Relaxed surfaces of Ce2SnO2 (I4/mmm)

Miller indices refer to the conventional cell with roughly a = 4.0 Å, c = 13.4 Å. A slab's termination, or an adsorbate's site, needn't be the most stable one. Unless it was free, the lattice is the bulk crystal's, which may come from another functional.

A (101) slab (12 Ce, 12 O and 6 Sn atoms), relaxed in r2SCAN:
30
Lattice="7.3925 0 0 2.1257 7.6379 0 0 0 27.0025" pbc="T T F"
Sn 7.19 0.018 8.545
O 3.706 1.07 8.747
O 4.851 4.791 8.691
Ce 6.282 6.5 8.98
Ce 5.308 2.625 9.09
Ce 2.112 1.467 10.324
Ce 3.221 5.28 10.323
O 4.815 6.896 10.645
O 3.744 3.074 10.651
Sn 6.364 0.157 11.365
Sn 7.481 4.202 11.367
O 2.658 1.319 12.558
O 3.749 5.127 12.569
Ce 5.394 6.736 12.946
Ce 4.346 2.908 12.956
Ce 0.919 1.798 14.046
Ce 1.997 5.609 14.056
O 2.607 3.388 14.444
O 3.642 7.218 14.432
Sn 5.177 0.502 15.635
Sn 6.295 4.553 15.637
O 1.521 1.633 16.35
O 2.577 5.449 16.356
Ce 3.153 3.24 16.677
Ce 4.17 7.065 16.679
Ce 7.35 2.082 17.912
Ce 8.502 5.845 18.022
O 1.56 3.637 18.254
O 2.54 7.554 18.311
Sn 5.468 4.689 18.456

A (102) slab (24 Ce, 24 O and 12 Sn atoms, net moment 0.2 μB), relaxed in r2SCAN with the first 26 atoms held:
60
Lattice="7.9282 0 0 0 15.8122 0 0 0 25.8694" pbc="T T F"
O 0 1.965 11.22
O 3.964 1.965 11.22
O 0 9.872 11.22
O 3.964 9.872 11.22
Sn 0 13.825 11.22
Sn 3.964 13.825 11.22
Ce 1.982 10.921 11.828
Ce 5.946 10.921 11.828
Ce 0 7.828 12.326
Ce 3.964 7.828 12.326
O 1.982 0.972 12.935
O 5.946 0.972 12.935
Sn 1.982 4.925 12.935
Sn 5.946 4.925 12.935
O 1.982 8.878 12.935
O 5.946 8.878 12.935
Ce 0 2.021 13.543
Ce 3.964 2.021 13.543
Ce 1.982 14.74 14.041
Ce 5.946 14.74 14.041
O 0 7.884 14.65
O 3.964 7.884 14.65
Sn 0 11.837 14.65
Sn 3.964 11.837 14.65
O 0 15.79 14.65
O 3.964 15.79 14.65
O 0 11.627 7.715
O 3.964 11.701 7.703
Ce 1.96 12.656 8.29
Ce 5.968 12.656 8.29
Sn 0 15.241 8.569
Ce 3.964 9.696 8.944
Ce 0 9.67 8.957
O 2.034 2.91 9.481
O 5.894 2.91 9.481
O 1.987 10.715 9.454
O 5.942 10.715 9.454
Sn 1.645 6.728 9.676
Sn 6.284 6.728 9.676
Ce 0 3.831 9.916
Ce 3.964 3.955 10.046
Ce 1.979 0.942 10.624
Ce 5.95 0.942 10.624
Ce 1.98 8.906 15.246
Ce 5.948 8.906 15.246
Ce 3.964 5.892 15.827
Ce 0 6.011 15.947
Sn 1.633 3.112 16.218
Sn 6.295 3.112 16.218
O 2.033 6.935 16.385
O 5.895 6.935 16.385
O 1.992 14.936 16.409
O 5.936 14.936 16.409
Ce 0 0.163 16.913
Ce 3.964 0.167 16.93
Sn 0 10.41 17.308
Ce 1.963 12.996 17.561
Ce 5.966 12.996 17.561
O 0 14.009 18.14
O 3.964 13.956 18.158

A (105) slab (20 Ce, 20 O and 10 Sn atoms), relaxed in r2SCAN:
50
Lattice="7.9282 0 0 -1.982 12.0418 0 0 0 26.8393" pbc="T T F"
O 1.907 5.132 8.139
Sn 5.7 11.845 8.116
O 5.988 5.133 8.151
Ce 1.86 2.897 8.501
Ce 6.007 2.88 8.549
Ce 3.962 5.823 8.98
Ce -0.023 5.952 9.121
O 3.934 3.435 9.207
O -0.015 3.639 9.482
Sn 5.472 8.975 9.64
Sn 2.305 8.514 10.135
O 1.938 1.988 10.589
O 5.924 2.015 10.648
Ce -0.12 11.65 10.749
Ce 3.967 11.729 10.868
Ce 3.898 2.696 11.617
O 3.899 0.323 11.655
Ce -0.008 2.743 11.702
O -0.011 0.409 11.856
Sn 2.215 5.81 11.954
Sn 5.809 5.584 12.131
O -0.05 10.687 12.812
Ce -0.01 8.349 12.888
O 3.972 10.759 12.923
Ce 4.032 8.441 13.027
Ce 1.913 11.375 13.81
O 1.973 9.056 13.911
Ce 5.955 11.464 13.946
O 5.997 9.126 14.022
Sn 2.114 2.188 14.699
Sn 5.722 1.964 14.872
O 0.01 7.361 14.976
Ce 0.005 5.026 15.132
Ce 4.029 5.071 15.218
O 4.027 7.449 15.18
Ce 1.977 8.083 15.965
Ce 6.065 8.162 16.084
O 2.002 5.755 16.186
O 5.989 5.782 16.244
Sn 3.644 11.293 16.699
Sn 0.47 10.833 17.202
O 0.014 4.13 17.352
O 3.993 4.332 17.622
Ce 0.021 1.815 17.711
Ce 3.963 1.943 17.847
Ce 1.919 4.888 18.284
Ce 6.065 4.869 18.332
O 1.94 2.635 18.679
O 6.018 2.636 18.692
Sn 0.247 7.971 18.719
